Relaxed surfaces of Ga2GeO5 (Pnnm)

Miller indices refer to the conventional cell with roughly a = 8.1 Å, b = 8.3 Å, c = 5.9 Å. A slab's termination, or an adsorbate's site, needn't be the most stable one. Unless it was free, the lattice is the bulk crystal's, which may come from another functional.

A (110) slab with OH added as an adsorbate (16 Ga, 8 Ge, 1 H and 41 O atoms, net moment 1 μB), relaxed in r2SCAN with the first 51 atoms held:
66
Lattice="5.8425 0 0 0 11.6014 0 0 0 27.2119" pbc="T T F"
O 1.506 0.192 5.879
O 4.336 0.192 5.879
O 2.921 9.329 6.557
Ge 2.921 11.101 6.567
Ga 0 0.758 6.675
O 0 2.497 7.378
Ga 2.921 8.504 8.145
O 0 0.05 8.427
O 2.921 11.538 8.365
O 2.921 6.701 8.708
O 0 6.76 8.967
O 1.455 9.271 9.027
O 4.388 9.271 9.027
Ge 0 2.543 9.094
O 0 4.335 9.46
Ga 1.493 5.592 9.466
Ga 4.349 5.592 9.466
Ge 0 8.463 9.481
Ga 1.446 11.346 9.559
Ga 4.396 11.346 9.559
O 2.921 4.356 9.673
O 1.414 1.853 9.969
O 4.428 1.853 9.969
Ga 2.921 2.681 10.704
O 2.921 10.908 10.814
O 0 11.017 10.848
O 0 8.383 11.216
O 1.503 6.108 11.376
O 4.34 6.108 11.376
Ge 2.921 5.463 12.219
O 2.921 3.743 12.285
O 2.921 1.472 12.427
Ga 0 6.851 12.354
Ga 0 9.965 12.358
Ge 2.921 11.353 12.493
O 1.503 10.708 13.336
O 4.34 10.708 13.336
O 0 8.433 13.496
O 0 5.799 13.864
O 2.921 5.908 13.898
Ga 2.921 2.534 14.008
O 1.414 3.362 14.743
O 4.428 3.362 14.743
O 2.921 0.859 15.039
Ga 1.446 5.471 15.152
Ga 4.396 5.471 15.152
Ge 0 8.353 15.23
Ga 1.493 11.225 15.246
Ga 4.349 11.225 15.246
O 0 0.88 15.252
Ge 0 2.672 15.618
O 4.394 7.5 15.702
O 1.474 7.567 15.709
O 5.829 10.057 15.734
O 2.897 10.122 15.941
O 0.008 5.138 16.297
O 2.921 5.213 16.355
Ga 2.99 8.365 16.648
O 5.767 2.681 17.337
Ga 5.82 4.398 18.028
Ge 2.88 5.57 18.137
O 2.54 7.331 18.171
O 4.096 8.937 18.167
H 4.702 8.27 18.52
O 4.389 5.148 18.837
O 1.533 4.788 18.854

A (110) slab with OH added as an adsorbate (16 Ga, 8 Ge, 1 H and 41 O atoms, net moment 1 μB), relaxed in r2SCAN with the first 51 atoms held:
66
Lattice="5.8425 0 0 0 11.6014 0 0 0 27.2119" pbc="T T F"
O 1.506 0.192 5.879
O 4.336 0.192 5.879
O 2.921 9.329 6.557
Ge 2.921 11.101 6.567
Ga 0 0.758 6.675
O 0 2.497 7.378
Ga 2.921 8.504 8.145
O 0 0.05 8.427
O 2.921 11.538 8.365
O 2.921 6.701 8.708
O 0 6.76 8.967
O 1.455 9.271 9.027
O 4.388 9.271 9.027
Ge 0 2.543 9.094
O 0 4.335 9.46
Ga 1.493 5.592 9.466
Ga 4.349 5.592 9.466
Ge 0 8.463 9.481
Ga 1.446 11.346 9.559
Ga 4.396 11.346 9.559
O 2.921 4.356 9.673
O 1.414 1.853 9.969
O 4.428 1.853 9.969
Ga 2.921 2.681 10.704
O 2.921 10.908 10.814
O 0 11.017 10.848
O 0 8.383 11.216
O 1.503 6.108 11.376
O 4.34 6.108 11.376
Ge 2.921 5.463 12.219
O 2.921 3.743 12.285
O 2.921 1.472 12.427
Ga 0 6.851 12.354
Ga 0 9.965 12.358
Ge 2.921 11.353 12.493
O 1.503 10.708 13.336
O 4.34 10.708 13.336
O 0 8.433 13.496
O 0 5.799 13.864
O 2.921 5.908 13.898
Ga 2.921 2.534 14.008
O 1.414 3.362 14.743
O 4.428 3.362 14.743
O 2.921 0.859 15.039
Ga 1.446 5.471 15.152
Ga 4.396 5.471 15.152
Ge 0 8.353 15.23
Ga 1.493 11.225 15.246
Ga 4.349 11.225 15.246
O 0 0.88 15.252
Ge 0 2.672 15.618
O 1.437 7.508 15.704
O 4.417 7.489 15.694
O 0.001 10.045 15.742
O 2.963 10.029 15.872
O 0 5.068 16.274
O 2.922 5.253 16.347
Ga 2.936 8.286 16.533
O 1.747 0.417 17.292
O 0.118 2.66 17.353
H 1.176 1.217 17.489
Ga 0.034 4.437 18.046
Ge 2.945 5.701 18.134
O 2.957 7.468 18.135
O 1.531 5.015 18.841
O 4.346 4.963 18.816

A (110) slab with OH added as an adsorbate (16 Ga, 8 Ge, 1 H and 41 O atoms, net moment 1 μB), relaxed in r2SCAN with the first 51 atoms held:
66
Lattice="5.8425 0 0 0 11.6014 0 0 0 27.2119" pbc="T T F"
O 1.506 0.192 5.879
O 4.336 0.192 5.879
O 2.921 9.329 6.557
Ge 2.921 11.101 6.567
Ga 0 0.758 6.675
O 0 2.497 7.378
Ga 2.921 8.504 8.145
O 0 0.05 8.427
O 2.921 11.538 8.365
O 2.921 6.701 8.708
O 0 6.76 8.967
O 1.455 9.271 9.027
O 4.388 9.271 9.027
Ge 0 2.543 9.094
O 0 4.335 9.46
Ga 1.493 5.592 9.466
Ga 4.349 5.592 9.466
Ge 0 8.463 9.481
Ga 1.446 11.346 9.559
Ga 4.396 11.346 9.559
O 2.921 4.356 9.673
O 1.414 1.853 9.969
O 4.428 1.853 9.969
Ga 2.921 2.681 10.704
O 2.921 10.908 10.814
O 0 11.017 10.848
O 0 8.383 11.216
O 1.503 6.108 11.376
O 4.34 6.108 11.376
Ge 2.921 5.463 12.219
O 2.921 3.743 12.285
O 2.921 1.472 12.427
Ga 0 6.851 12.354
Ga 0 9.965 12.358
Ge 2.921 11.353 12.493
O 1.503 10.708 13.336
O 4.34 10.708 13.336
O 0 8.433 13.496
O 0 5.799 13.864
O 2.921 5.908 13.898
Ga 2.921 2.534 14.008
O 1.414 3.362 14.743
O 4.428 3.362 14.743
O 2.921 0.859 15.039
Ga 1.446 5.471 15.152
Ga 4.396 5.471 15.152
Ge 0 8.353 15.23
Ga 1.493 11.225 15.246
Ga 4.349 11.225 15.246
O 0 0.88 15.252
Ge 0 2.672 15.618
O 4.381 7.506 15.668
O 1.471 7.565 15.72
O 5.829 10.059 15.728
O 2.895 10.129 15.952
O 0.005 5.138 16.298
O 2.922 5.211 16.356
Ga 2.994 8.358 16.637
O 5.794 2.674 17.337
Ga 5.825 4.396 18.028
Ge 2.896 5.548 18.143
O 4.264 8.808 18.068
O 2.618 7.321 18.187
O 1.523 4.812 18.861
O 4.36 5.028 18.861
H 3.852 9.113 18.886

A (110) slab with OH added as an adsorbate (16 Ga, 8 Ge, 1 H and 41 O atoms, net moment 1 μB), relaxed in r2SCAN with the first 51 atoms held:
66
Lattice="5.8425 0 0 0 11.6014 0 0 0 27.2119" pbc="T T F"
O 1.506 0.192 5.879
O 4.336 0.192 5.879
O 2.921 9.329 6.557
Ge 2.921 11.101 6.567
Ga 0 0.758 6.675
O 0 2.497 7.378
Ga 2.921 8.504 8.145
O 0 0.05 8.427
O 2.921 11.538 8.365
O 2.921 6.701 8.708
O 0 6.76 8.967
O 1.455 9.271 9.027
O 4.388 9.271 9.027
Ge 0 2.543 9.094
O 0 4.335 9.46
Ga 1.493 5.592 9.466
Ga 4.349 5.592 9.466
Ge 0 8.463 9.481
Ga 1.446 11.346 9.559
Ga 4.396 11.346 9.559
O 2.921 4.356 9.673
O 1.414 1.853 9.969
O 4.428 1.853 9.969
Ga 2.921 2.681 10.704
O 2.921 10.908 10.814
O 0 11.017 10.848
O 0 8.383 11.216
O 1.503 6.108 11.376
O 4.34 6.108 11.376
Ge 2.921 5.463 12.219
O 2.921 3.743 12.285
O 2.921 1.472 12.427
Ga 0 6.851 12.354
Ga 0 9.965 12.358
Ge 2.921 11.353 12.493
O 1.503 10.708 13.336
O 4.34 10.708 13.336
O 0 8.433 13.496
O 0 5.799 13.864
O 2.921 5.908 13.898
Ga 2.921 2.534 14.008
O 1.414 3.362 14.743
O 4.428 3.362 14.743
O 2.921 0.859 15.039
Ga 1.446 5.471 15.152
Ga 4.396 5.471 15.152
Ge 0 8.353 15.23
Ga 1.493 11.225 15.246
Ga 4.349 11.225 15.246
O 0 0.88 15.252
Ge 0 2.672 15.618
O 1.474 7.536 15.632
O 4.365 7.536 15.621
O 0 10.063 15.716
O 2.921 10.122 15.999
O 0 5.166 16.288
O 2.922 5.262 16.357
Ga 2.922 8.318 16.525
O 0.003 2.723 17.34
Ga 0 4.456 18.026
Ge 2.923 5.733 18.129
O 2.938 7.509 18.137
O 5.792 8.267 18.077
H 5.809 7.48 18.654
O 1.48 5.105 18.834
O 4.358 5.089 18.836

A (110) slab (16 Ga, 8 Ge and 40 O atoms), relaxed in HSE06+D4 with the first 51 atoms held:
64
Lattice="5.8425 0 0 0 11.6014 0 0 0 27.2119" pbc="T T F"
O 1.506 0.192 5.879
O 4.336 0.192 5.879
O 2.921 9.329 6.557
Ge 2.921 11.101 6.567
Ga 0 0.758 6.675
O 0 2.497 7.378
Ga 2.921 8.504 8.145
O 0 0.05 8.427
O 2.921 11.538 8.365
O 2.921 6.701 8.708
O 0 6.76 8.967
O 1.455 9.271 9.027
O 4.388 9.271 9.027
Ge 0 2.543 9.094
O 0 4.335 9.46
Ga 1.493 5.592 9.466
Ga 4.349 5.592 9.466
Ge 0 8.463 9.481
Ga 1.446 11.346 9.559
Ga 4.396 11.346 9.559
O 2.921 4.356 9.673
O 1.414 1.853 9.969
O 4.428 1.853 9.969
Ga 2.921 2.681 10.704
O 2.921 10.908 10.814
O 0 11.017 10.848
O 0 8.383 11.216
O 1.503 6.108 11.376
O 4.34 6.108 11.376
Ge 2.921 5.463 12.219
O 2.921 3.743 12.285
O 2.921 1.472 12.427
Ga 0 6.851 12.354
Ga 0 9.965 12.358
Ge 2.921 11.353 12.493
O 1.503 10.708 13.336
O 4.34 10.708 13.336
O 0 8.433 13.496
O 0 5.799 13.864
O 2.921 5.908 13.898
Ga 2.921 2.534 14.008
O 1.414 3.362 14.743
O 4.428 3.362 14.743
O 2.921 0.859 15.039
Ga 1.446 5.471 15.152
Ga 4.396 5.471 15.152
Ge 0 8.353 15.23
Ga 1.493 11.225 15.246
Ga 4.349 11.225 15.246
O 0 0.88 15.252
Ge 0 2.672 15.618
O 1.451 7.546 15.674
O 4.391 7.546 15.674
O 0 10.055 15.737
O 2.921 10.115 15.991
O 0 5.16 16.275
O 2.921 5.282 16.339
Ga 2.921 8.311 16.543
O 0 2.722 17.327
Ga 0 4.46 18.024
Ge 2.921 5.72 18.129
O 2.921 7.487 18.127
O 1.507 5.03 18.811
O 4.336 5.03 18.811

A (110) slab with OH added as an adsorbate (16 Ga, 8 Ge, 1 H and 41 O atoms, net moment 1 μB), relaxed in HSE06+D4 with the first 51 atoms held:
66
Lattice="5.8425 0 0 0 11.6014 0 0 0 27.2119" pbc="T T F"
O 1.506 0.192 5.879
O 4.336 0.192 5.879
O 2.921 9.329 6.557
Ge 2.921 11.101 6.567
Ga 0 0.758 6.675
O 0 2.497 7.378
Ga 2.921 8.504 8.145
O 0 0.05 8.427
O 2.921 11.538 8.365
O 2.921 6.701 8.708
O 0 6.76 8.967
O 1.455 9.271 9.027
O 4.388 9.271 9.027
Ge 0 2.543 9.094
O 0 4.335 9.46
Ga 1.493 5.592 9.466
Ga 4.349 5.592 9.466
Ge 0 8.463 9.481
Ga 1.446 11.346 9.559
Ga 4.396 11.346 9.559
O 2.921 4.356 9.673
O 1.414 1.853 9.969
O 4.428 1.853 9.969
Ga 2.921 2.681 10.704
O 2.921 10.908 10.814
O 0 11.017 10.848
O 0 8.383 11.216
O 1.503 6.108 11.376
O 4.34 6.108 11.376
Ge 2.921 5.463 12.219
O 2.921 3.743 12.285
O 2.921 1.472 12.427
Ga 0 6.851 12.354
Ga 0 9.965 12.358
Ge 2.921 11.353 12.493
O 1.503 10.708 13.336
O 4.34 10.708 13.336
O 0 8.433 13.496
O 0 5.799 13.864
O 2.921 5.908 13.898
Ga 2.921 2.534 14.008
O 1.414 3.362 14.743
O 4.428 3.362 14.743
O 2.921 0.859 15.039
Ga 1.446 5.471 15.152
Ga 4.396 5.471 15.152
Ge 0 8.353 15.23
Ga 1.493 11.225 15.246
Ga 4.349 11.225 15.246
O 0 0.88 15.252
Ge 0 2.672 15.618
O 1.435 7.515 15.696
O 4.416 7.499 15.687
O 5.841 10.044 15.731
O 2.957 10.047 15.892
O 0 5.071 16.266
O 2.922 5.263 16.338
Ga 2.933 8.293 16.516
O 0.103 2.664 17.347
O 1.553 0.337 17.437
H 1.052 1.195 17.57
Ga 0.031 4.441 18.034
Ge 2.943 5.708 18.119
O 2.955 7.468 18.112
O 1.53 5.019 18.814
O 4.342 4.969 18.792

A (110) slab with OH added as an adsorbate (16 Ga, 8 Ge, 1 H and 41 O atoms, net moment 1 μB), relaxed in HSE06+D4 with the first 51 atoms held:
66
Lattice="5.8425 0 0 0 11.6014 0 0 0 27.2119" pbc="T T F"
O 1.506 0.192 5.879
O 4.336 0.192 5.879
O 2.921 9.329 6.557
Ge 2.921 11.101 6.567
Ga 0 0.758 6.675
O 0 2.497 7.378
Ga 2.921 8.504 8.145
O 0 0.05 8.427
O 2.921 11.538 8.365
O 2.921 6.701 8.708
O 0 6.76 8.967
O 1.455 9.271 9.027
O 4.388 9.271 9.027
Ge 0 2.543 9.094
O 0 4.335 9.46
Ga 1.493 5.592 9.466
Ga 4.349 5.592 9.466
Ge 0 8.463 9.481
Ga 1.446 11.346 9.559
Ga 4.396 11.346 9.559
O 2.921 4.356 9.673
O 1.414 1.853 9.969
O 4.428 1.853 9.969
Ga 2.921 2.681 10.704
O 2.921 10.908 10.814
O 0 11.017 10.848
O 0 8.383 11.216
O 1.503 6.108 11.376
O 4.34 6.108 11.376
Ge 2.921 5.463 12.219
O 2.921 3.743 12.285
O 2.921 1.472 12.427
Ga 0 6.851 12.354
Ga 0 9.965 12.358
Ge 2.921 11.353 12.493
O 1.503 10.708 13.336
O 4.34 10.708 13.336
O 0 8.433 13.496
O 0 5.799 13.864
O 2.921 5.908 13.898
Ga 2.921 2.534 14.008
O 1.414 3.362 14.743
O 4.428 3.362 14.743
O 2.921 0.859 15.039
Ga 1.446 5.471 15.152
Ga 4.396 5.471 15.152
Ge 0 8.353 15.23
Ga 1.493 11.225 15.246
Ga 4.349 11.225 15.246
O 0 0.88 15.252
Ge 0 2.672 15.618
O 4.382 7.511 15.652
O 1.467 7.568 15.708
O 5.83 10.057 15.721
O 2.897 10.131 15.949
O 0.005 5.14 16.287
O 2.922 5.225 16.347
Ga 2.989 8.355 16.602
O 5.794 2.687 17.33
Ga 5.829 4.408 18.018
Ge 2.897 5.569 18.129
O 4.276 8.757 18.061
O 2.63 7.34 18.16
O 1.527 4.829 18.836
O 4.363 5.051 18.832
H 3.878 9.055 18.886

A (110) slab with H2O added as an adsorbate (16 Ga, 8 Ge, 2 H and 41 O atoms), relaxed in r2SCAN with the first 19 atoms held:
67
Lattice="5.8425 0 0 0 11.6014 0 0 0 27.2119" pbc="T T F"
O 1.501 0.193 5.88
O 4.332 0.199 5.879
O 2.924 9.333 6.556
Ge 2.919 11.105 6.567
Ga 5.839 0.762 6.677
O 5.838 2.502 7.379
Ga 2.918 8.508 8.144
O 5.837 0.054 8.429
O 2.917 11.542 8.366
O 2.916 6.707 8.71
O 5.838 6.764 8.964
O 1.449 9.278 9.021
O 4.382 9.274 9.033
Ge 5.838 2.547 9.095
Ga 1.489 5.595 9.467
Ga 4.345 5.597 9.465
Ge 5.84 8.467 9.482
Ga 1.441 11.346 9.56
Ga 4.391 11.351 9.563
O 5.838 4.34 9.463
O 2.919 4.364 9.684
O 1.409 1.861 9.969
O 4.425 1.858 9.969
Ga 2.917 2.675 10.702
O 2.905 10.916 10.813
O 5.835 11.024 10.845
O 0.03 8.395 11.219
O 1.496 6.102 11.38
O 4.34 6.119 11.376
Ge 2.922 5.46 12.206
O 2.935 3.74 12.284
Ga 5.84 6.869 12.346
O 2.905 1.456 12.421
Ga 0.012 9.991 12.372
Ge 2.859 11.328 12.507
O 4.31 10.692 13.315
O 1.478 10.694 13.376
O 5.794 8.431 13.499
O 0.002 5.8 13.856
O 2.921 5.923 13.886
Ga 2.908 2.51 13.982
O 1.41 3.374 14.703
O 4.39 3.389 14.734
O 2.929 0.866 15.049
Ga 1.447 5.477 15.12
Ga 4.396 5.499 15.129
O 5.799 0.916 15.157
Ge 0.014 8.381 15.227
Ga 4.344 11.21 15.179
Ge 5.82 2.686 15.523
Ga 1.491 11.323 15.554
O 1.458 7.543 15.69
O 4.426 7.524 15.715
O 5.828 10.07 15.76
O 2.963 10.102 16.049
O 0.002 5.103 16.257
O 2.919 5.269 16.329
Ga 2.943 8.297 16.56
O 0.074 2.664 17.276
O 1.289 0.386 17.462
H 0.843 1.298 17.54
H 2.068 0.369 18.026
Ga 0.022 4.435 18.001
Ge 2.933 5.682 18.117
O 2.934 7.448 18.153
O 4.336 4.936 18.798
O 1.53 4.958 18.818

A (110) slab with H2O added as an adsorbate (16 Ga, 8 Ge, 2 H and 41 O atoms), relaxed in r2SCAN with the first 19 atoms held:
67
Lattice="5.8425 0 0 0 11.6014 0 0 0 27.2119" pbc="T T F"
O 1.501 0.193 5.88
O 4.332 0.199 5.879
O 2.924 9.333 6.556
Ge 2.919 11.105 6.567
Ga 5.839 0.762 6.677
O 5.838 2.502 7.379
Ga 2.918 8.508 8.144
O 5.837 0.054 8.429
O 2.917 11.542 8.366
O 2.916 6.707 8.71
O 5.838 6.764 8.964
O 1.449 9.278 9.021
O 4.382 9.274 9.033
Ge 5.838 2.547 9.095
Ga 1.489 5.595 9.467
Ga 4.345 5.597 9.465
Ge 5.84 8.467 9.482
Ga 1.441 11.346 9.56
Ga 4.391 11.351 9.563
O 5.838 4.342 9.461
O 2.918 4.369 9.706
O 1.407 1.865 9.971
O 4.426 1.865 9.976
Ga 2.916 2.666 10.715
O 2.918 10.931 10.8
O 5.83 11.017 10.832
O 0.038 8.388 11.221
O 1.49 6.092 11.394
O 4.339 6.112 11.387
Ge 2.92 5.449 12.209
O 2.937 3.729 12.304
O 2.876 1.44 12.436
Ga 5.831 6.871 12.353
Ga 0.014 9.989 12.363
Ge 2.848 11.302 12.504
O 1.497 10.599 13.318
O 4.325 10.724 13.318
O 5.716 8.424 13.508
O 0.006 5.798 13.873
O 2.926 5.926 13.894
Ga 2.897 2.48 13.994
O 1.421 3.385 14.728
O 4.371 3.397 14.751
O 2.92 0.865 15.085
Ga 1.453 5.511 15.127
Ga 4.397 5.54 15.137
O 5.807 0.937 15.188
Ge 0.023 8.419 15.23
Ga 4.347 11.218 15.18
Ge 5.813 2.695 15.473
O 1.465 7.559 15.685
O 4.454 7.53 15.764
O 5.84 10.096 15.782
Ga 1.507 11.409 15.85
O 2.981 10.122 16.105
O 0.003 5.076 16.265
O 2.921 5.288 16.348
Ga 2.952 8.323 16.567
O 0.046 2.715 17.286
O 1.212 0.517 17.553
H 0.546 1.836 17.574
Ga 0.026 4.546 18.036
Ge 2.934 5.722 18.125
H 1.905 0.356 18.198
O 2.908 7.478 18.167
O 1.551 4.971 18.847
O 4.335 4.985 18.828

A (110) slab with NH3 added as an adsorbate (16 Ga, 8 Ge, 3 H, 1 N and 40 O atoms), relaxed in r2SCAN with the first 19 atoms held:
68
Lattice="5.8425 0 0 0 11.6014 0 0 0 27.2119" pbc="T T F"
O 1.501 0.193 5.88
O 4.332 0.199 5.879
O 2.924 9.333 6.556
Ge 2.919 11.105 6.567
Ga 5.839 0.762 6.677
O 5.838 2.502 7.379
Ga 2.918 8.508 8.144
O 5.837 0.054 8.429
O 2.917 11.542 8.366
O 2.916 6.707 8.71
O 5.838 6.764 8.964
O 1.449 9.278 9.021
O 4.382 9.274 9.033
Ge 5.838 2.547 9.095
Ga 1.489 5.595 9.467
Ga 4.345 5.597 9.465
Ge 5.84 8.467 9.482
Ga 1.441 11.346 9.56
Ga 4.391 11.351 9.563
O 5.838 4.341 9.462
O 2.918 4.365 9.69
O 1.409 1.861 9.972
O 4.425 1.86 9.971
Ga 2.918 2.673 10.708
O 2.923 10.922 10.812
O 5.839 11.022 10.842
O 5.827 8.393 11.219
O 1.496 6.109 11.379
O 4.337 6.11 11.379
Ge 2.917 5.455 12.205
O 2.921 3.735 12.291
Ga 5.841 6.866 12.345
O 2.932 1.453 12.439
Ga 5.813 9.991 12.369
Ge 2.975 11.323 12.508
O 1.511 10.705 13.312
O 4.348 10.677 13.369
O 0.047 8.432 13.498
O 5.825 5.79 13.85
O 2.909 5.913 13.888
Ga 2.933 2.505 14
O 1.442 3.387 14.734
O 4.425 3.364 14.745
O 2.893 0.868 15.087
Ga 1.432 5.491 15.124
Ga 4.383 5.468 15.122
O 0.023 0.909 15.203
Ge 5.807 8.379 15.223
Ga 1.473 11.206 15.167
Ge 0.028 2.682 15.559
Ga 4.32 11.332 15.638
O 1.389 7.513 15.714
O 4.362 7.539 15.671
O 5.833 10.06 15.788
O 2.837 10.081 16.03
O 5.83 5.136 16.264
O 2.909 5.276 16.337
Ga 2.875 8.283 16.533
O 5.84 2.703 17.306
N 4.408 0.307 17.611
H 4.949 1.188 17.703
H 3.477 0.477 17.974
Ga 5.835 4.468 18.004
Ge 2.914 5.703 18.119
O 2.923 7.474 18.147
H 4.834 11.2 18.199
O 1.503 4.996 18.823
O 4.316 4.977 18.821

A (110) slab (16 Ga, 8 Ge and 40 O atoms), relaxed in r2SCAN with the first 19 atoms held:
64
Lattice="5.8425 0 0 0 11.6014 0 0 0 27.2119" pbc="T T F"
O 1.501 0.193 5.88
O 4.332 0.199 5.879
O 2.924 9.333 6.556
Ge 2.919 11.105 6.567
Ga 5.839 0.762 6.677
O 5.838 2.502 7.379
Ga 2.918 8.508 8.144
O 5.837 0.054 8.429
O 2.917 11.542 8.366
O 2.916 6.707 8.71
O 5.838 6.764 8.964
O 1.449 9.278 9.021
O 4.382 9.274 9.033
Ge 5.838 2.547 9.095
Ga 1.489 5.595 9.467
Ga 4.345 5.597 9.465
Ge 5.84 8.467 9.482
Ga 1.441 11.346 9.56
Ga 4.391 11.351 9.563
O 5.838 4.339 9.463
O 2.918 4.361 9.67
O 1.41 1.857 9.969
O 4.424 1.857 9.971
Ga 2.916 2.686 10.702
O 2.915 10.911 10.815
O 5.836 11.022 10.85
O 0.014 8.387 11.217
O 1.497 6.108 11.378
O 4.334 6.116 11.376
Ge 2.918 5.467 12.22
O 2.92 3.746 12.283
O 2.909 1.475 12.43
Ga 5.837 6.855 12.354
Ga 5.836 9.968 12.359
Ge 2.913 11.356 12.494
O 1.497 10.706 13.338
O 4.334 10.715 13.337
O 5.816 8.436 13.496
O 5.838 5.801 13.865
O 2.917 5.911 13.899
Ga 2.915 2.536 14.01
O 1.408 3.366 14.743
O 4.422 3.365 14.744
O 2.914 0.862 15.044
O 5.836 0.883 15.25
Ga 1.44 5.475 15.152
Ga 4.391 5.472 15.154
Ge 5.834 8.357 15.231
Ga 1.488 11.226 15.248
Ga 4.343 11.229 15.247
Ge 5.837 2.675 15.617
O 4.383 7.546 15.694
O 1.45 7.552 15.677
O 5.837 10.06 15.748
O 2.916 10.117 16.004
O 5.837 5.171 16.287
O 2.914 5.28 16.348
Ga 2.914 8.314 16.568
O 5.837 2.721 17.333
Ga 5.837 4.459 18.037
Ge 2.914 5.719 18.147
O 2.908 7.49 18.157
O 1.501 5.022 18.835
O 4.331 5.028 18.834
